Relaxed point defects in SiS2 (I-42d)

Each is one defect in a periodic cell, named by the atoms that it adds and removes. Nearby atoms may have rearranged, and its site needn't be the most stable one. Unless it was free, the lattice is the bulk crystal's, which may come from another functional.

Fe in place of one Si atom (FeS32Si15, charge -2, atomic moments summing to 3.6 μB), relaxed in r2SCAN:
48
Lattice="-11.1059 0 0 0 -11.1059 0 -5.5529 -5.5529 8.6998" pbc="T T T"
Si -5.558 -5.553 0.002
Si -5.55 -0.001 0.001
S -4.355 -9.732 1.129
S -6.761 -6.953 1.078
S -1.183 -6.932 1.092
S -9.94 -4.178 1.101
S -4.356 -4.169 1.094
S -1.308 -1.475 1.143
S -6.757 -1.391 1.106
S -9.808 -9.633 1.152
Si -11.01 -8.323 2.154
Si -5.555 -8.329 2.195
Si -11.212 -2.776 2.156
Si -5.558 -2.774 2.195
S -9.734 -12.697 3.206
S -12.475 -9.513 3.215
S -4.159 -12.708 3.29
S -6.949 -9.502 3.294
S -4.162 -7.12 3.263
S -6.941 -3.982 3.274
S -9.744 -7.055 3.353
S -12.461 -4.041 3.367
Si -13.826 -8.318 4.32
Si -8.39 -2.785 4.325
Si -8.346 -8.274 4.37
Si -13.876 -2.83 4.376
S -12.608 -6.914 5.328
S -9.602 -4.199 5.336
S -12.68 -12.496 5.438
S -7.167 -12.503 5.412
S -9.546 -9.719 5.424
S -3.949 -9.709 5.406
S -7.149 -6.934 5.485
S -3.959 -4.188 5.482
Si -13.886 -11.102 6.508
Si -8.338 -11.101 6.505
Si -13.869 -5.651 6.539
Si -8.329 -5.452 6.537
S -7.012 -15.355 7.531
S -12.47 -15.481 7.594
S -15.275 -12.303 7.587
S -9.712 -12.306 7.622
S -12.496 -9.899 7.614
S -6.938 -9.9 7.575
S -15.165 -6.852 7.554
S -9.714 -6.725 7.61
Si -5.561 -11.103 8.696
Fe -5.549 -5.556 8.694

Fe in place of one Si atom (FeS32Si15, atomic moments summing to 3.6 μB), relaxed in r2SCAN:
48
Lattice="-11.1059 0 0 0 -11.1059 0 -5.5529 -5.5529 8.6998" pbc="T T T"
Si -5.549 -11.102 0.029
Si -5.558 -5.552 0.001
S -9.867 -9.591 0.995
S -1.246 -1.507 1.008
S -4.347 -9.726 1.133
S -6.764 -6.947 1.085
S -1.228 -6.92 1.07
S -9.906 -4.2 1.084
S -4.353 -4.17 1.093
S -6.758 -1.384 1.115
Si -11.102 -8.296 2.141
Si -5.555 -8.316 2.191
Si -11.136 -2.818 2.154
Si -5.554 -2.782 2.189
S -9.742 -12.686 3.218
S -12.47 -9.532 3.23
S -4.149 -12.697 3.275
S -6.951 -9.508 3.286
S -9.732 -7.097 3.27
S -4.152 -7.111 3.263
S -12.495 -4.021 3.29
S -6.943 -3.985 3.274
Si -13.855 -8.325 4.328
Si -8.361 -2.778 4.33
Si -8.344 -8.301 4.367
Si -13.88 -2.807 4.368
S -12.672 -12.51 5.44
S -7.153 -12.503 5.422
S -9.555 -9.714 5.425
S -3.962 -9.709 5.415
S -12.638 -6.947 5.42
S -9.572 -4.167 5.411
S -7.143 -6.917 5.467
S -3.973 -4.198 5.47
Si -13.878 -11.107 6.511
Si -8.346 -11.101 6.51
Si -13.832 -5.568 6.545
Si -8.365 -5.522 6.547
S -12.448 -15.439 7.608
S -15.28 -12.311 7.579
S -9.716 -12.308 7.615
S -12.494 -9.9 7.608
S -6.936 -9.895 7.571
S -9.73 -6.756 7.628
S -7.038 -15.408 7.671
S -15.114 -6.79 7.717
Si -5.563 -11.107 8.669
Fe -16.652 -5.561 8.693

Fe in place of one Si atom (FeS32Si15, charge +2, atomic moments summing to 1.8 μB), loosely relaxed in r2SCAN:
48
Lattice="-11.1059 0 0 0 -11.1059 0 -5.5529 -5.5529 8.6998" pbc="T T T"
Si -5.561 -11.108 0.011
S -9.96 -9.732 1.061
S -4.339 -9.727 1.076
S -6.768 -6.95 1.083
S -1.228 -6.969 1.051
S -4.359 -4.17 1.092
S -9.874 -4.143 1.056
S -6.788 -1.396 1.057
S -1.153 -1.362 1.082
Si -11.165 -8.285 2.236
Si -5.549 -8.323 2.161
Si -11.046 -2.812 2.222
Si -5.571 -2.777 2.156
S -4.17 -12.648 3.22
S -6.93 -9.553 3.246
S -9.682 -7.129 3.216
S -4.148 -7.119 3.248
S -12.539 -3.97 3.193
S -9.708 -12.658 3.291
S -12.478 -9.547 3.31
S -6.947 -3.98 3.272
Si -2.798 -13.849 4.321
Si -8.313 -8.36 4.344
Si -8.302 -13.863 4.37
Si -2.811 -8.346 4.358
S -12.679 -12.515 5.437
S -9.539 -9.718 5.434
S -7.111 -6.94 5.41
S -3.999 -4.169 5.383
S -7.105 -12.499 5.483
S -4.008 -9.732 5.451
S -12.686 -6.985 5.491
S -9.528 -4.129 5.493
Si -13.881 -11.117 6.531
Si -8.336 -11.095 6.549
Si -8.368 -5.607 6.478
Si -13.84 -5.487 6.456
S -6.916 -15.503 7.641
S -12.516 -15.426 7.636
S -15.269 -12.33 7.629
S -9.712 -12.312 7.622
S -12.493 -9.901 7.598
S -6.937 -9.876 7.628
S -15.283 -6.695 7.612
S -9.686 -6.781 7.653
Si -11.116 -11.108 8.698
Si -5.55 -11.102 8.684
Fe -16.651 -5.559 8.698

Fe in place of one Si atom (FeS32Si15, charge -4, atomic moments summing to 3.2 μB), loosely relaxed in r2SCAN:
48
Lattice="-11.1059 0 0 0 -11.1059 0 -5.5529 -5.5529 8.6998" pbc="T T T"
Si -0.047 -5.553 0.018
S -6.733 -7.012 1.038
S -4.325 -9.73 1.138
S -9.793 -9.622 1.122
S -1.183 -6.945 1.135
S -10.001 -4.167 1.119
S -4.405 -4.126 1.084
S -1.357 -1.463 1.113
S -6.744 -1.297 1.145
Si -11.3 -2.746 2.149
Si -10.963 -8.343 2.158
Si -5.539 -8.333 2.19
Si -5.484 -2.673 2.216
S -9.77 -12.709 3.196
S -12.464 -9.515 3.222
S -6.942 -3.94 3.182
S -6.926 -9.496 3.311
S -4.147 -7.125 3.271
S -9.721 -7.052 3.379
S -12.541 -4.017 3.374
S -4.237 -12.594 3.539
Si -13.799 -8.312 4.331
Si -8.379 -2.794 4.271
Si -13.923 -13.9 4.427
Si -8.319 -8.267 4.39
S -7.136 -12.506 5.33
S -12.584 -6.901 5.319
S -9.583 -4.233 5.26
S -9.521 -9.731 5.406
S -3.926 -9.675 5.442
S -12.684 -12.506 5.486
S -7.123 -6.939 5.513
S -3.961 -4.195 5.536
Si -8.363 -11.202 6.455
Si -13.869 -11.088 6.54
Si -8.307 -5.413 6.53
Si -13.868 -5.679 6.572
S -9.811 -12.487 7.297
S -12.436 -15.466 7.561
S -7.03 -15.335 7.554
S -15.305 -12.275 7.591
S -7.023 -9.967 7.603
S -15.124 -6.86 7.626
S -9.714 -6.702 7.584
S -12.469 -9.961 7.663
Si -11.088 -16.637 8.693
Si -10.986 -11.211 8.654
Fe -5.551 -5.555 8.695

Fe in place of one Si atom (FeS32Si15, charge -3, atomic moments summing to 2.8 μB), relaxed in r2SCAN:
48
Lattice="-11.1059 0 0 0 -11.1059 0 -5.5529 -5.5529 8.6998" pbc="T T T"
Si -0.012 -5.543 0.019
S -4.365 -9.739 1.13
S -9.794 -9.609 1.116
S -6.759 -6.958 1.071
S -1.177 -6.918 1.119
S -9.951 -4.169 1.119
S -4.356 -4.167 1.084
S -1.325 -1.485 1.112
S -6.745 -1.395 1.094
Si -10.973 -8.332 2.147
Si -11.257 -2.756 2.149
Si -5.56 -8.337 2.196
Si -5.552 -2.773 2.196
S -9.739 -12.694 3.194
S -12.478 -9.517 3.187
S -4.156 -12.717 3.296
S -6.964 -9.497 3.291
S -4.163 -7.128 3.257
S -6.938 -3.981 3.266
S -9.75 -7.042 3.388
S -12.467 -4.05 3.388
Si -13.808 -8.324 4.304
Si -8.401 -2.781 4.312
Si -8.342 -8.256 4.383
Si -13.884 -2.851 4.395
S -12.598 -6.917 5.304
S -9.606 -4.198 5.315
S -12.69 -12.496 5.443
S -7.166 -12.512 5.412
S -9.538 -9.721 5.426
S -3.946 -9.702 5.401
S -7.14 -6.933 5.503
S -3.966 -4.194 5.51
Si -13.893 -11.098 6.506
Si -8.33 -11.106 6.501
Si -8.31 -5.412 6.545
Si -13.883 -5.694 6.554
S -12.463 -15.489 7.569
S -7.027 -15.341 7.565
S -15.281 -12.288 7.594
S -9.708 -12.309 7.623
S -12.496 -9.901 7.614
S -6.938 -9.905 7.576
S -15.146 -6.87 7.601
S -9.716 -6.718 7.584
Si -11.108 -11.108 8.698
Fe -16.647 -5.558 8.697
Si -11.102 -5.556 8.676

Fe in place of one Si atom (FeS32Si15, charge -1, atomic moments summing to 4.4 μB), relaxed in r2SCAN:
48
Lattice="-11.1059 0 0 0 -11.1059 0 -5.5529 -5.5529 8.6998" pbc="T T T"
Si -5.55 -11.104 0.005
Si -5.559 -5.552 0.001
S -4.351 -9.726 1.118
S -9.828 -9.636 1.133
S -6.764 -6.949 1.08
S -1.194 -6.943 1.083
S -9.929 -4.176 1.094
S -4.354 -4.169 1.094
S -1.288 -1.472 1.128
S -6.757 -1.39 1.098
Si -11.046 -8.314 2.168
Si -5.556 -8.324 2.188
Si -11.178 -2.79 2.17
Si -5.557 -2.776 2.188
S -9.736 -12.688 3.218
S -12.473 -9.522 3.23
S -4.157 -12.7 3.28
S -6.95 -9.507 3.283
S -9.738 -7.071 3.328
S -4.156 -7.119 3.258
S -12.476 -4.032 3.338
S -6.945 -3.981 3.269
Si -13.843 -8.323 4.326
Si -8.374 -2.778 4.328
Si -8.341 -8.29 4.367
Si -13.881 -2.815 4.369
S -12.681 -12.503 5.441
S -7.159 -12.501 5.419
S -9.546 -9.715 5.429
S -3.958 -9.709 5.414
S -12.623 -6.925 5.36
S -9.588 -4.186 5.363
S -7.141 -6.931 5.473
S -3.968 -4.191 5.468
Si -13.884 -11.103 6.513
Si -8.34 -11.1 6.511
Si -13.859 -5.615 6.526
Si -8.34 -5.484 6.525
S -7.004 -15.377 7.55
S -12.476 -15.468 7.6
S -15.273 -12.306 7.595
S -9.715 -12.307 7.619
S -12.494 -9.898 7.61
S -6.939 -9.898 7.585
S -15.164 -6.834 7.579
S -9.708 -6.733 7.618
Si -5.561 -11.106 8.692
Fe -16.655 -5.56 8.697

Fe in place of one Si atom (FeS32Si15, charge +1, atomic moments summing to 2.8 μB), loosely relaxed in r2SCAN:
48
Lattice="-11.1059 0 0 0 -11.1059 0 -5.5529 -5.5529 8.6998" pbc="T T T"
Si -5.553 -11.102 0.023
S -9.99 -9.691 1.03
S -4.347 -9.719 1.108
S -6.769 -6.945 1.081
S -1.245 -6.919 1.076
S -9.873 -4.203 1.088
S -4.352 -4.174 1.089
S -6.762 -1.394 1.09
S -1.121 -1.422 1.054
Si -11.162 -8.281 2.19
Si -5.558 -8.314 2.178
Si -11.057 -2.832 2.199
Si -5.553 -2.785 2.175
S -4.145 -12.68 3.246
S -9.702 -7.12 3.22
S -12.511 -3.996 3.237
S -9.709 -12.666 3.255
S -12.485 -9.539 3.275
S -6.948 -9.525 3.265
S -4.16 -7.115 3.266
S -6.933 -3.982 3.285
Si -8.323 -13.867 4.352
Si -8.333 -8.326 4.358
Si -2.789 -8.338 4.351
Si -2.781 -2.783 4.353
S -12.673 -12.516 5.443
S -9.548 -9.71 5.435
S -3.993 -9.732 5.431
S -12.662 -6.966 5.448
S -7.129 -6.917 5.437
S -3.989 -4.195 5.429
S -9.561 -4.144 5.433
S -7.121 -12.49 5.451
Si -13.884 -11.119 6.522
Si -8.338 -11.091 6.53
Si -13.851 -5.549 6.509
Si -8.361 -5.539 6.507
S -12.501 -15.445 7.632
S -7.009 -15.386 7.648
S -15.282 -12.328 7.604
S -9.712 -12.307 7.614
S -12.496 -9.905 7.599
S -6.929 -9.88 7.6
S -15.167 -6.799 7.693
S -9.688 -6.75 7.65
Fe -5.564 -5.559 8.596
Si -11.113 -11.107 8.696
Si -5.558 -11.107 8.681
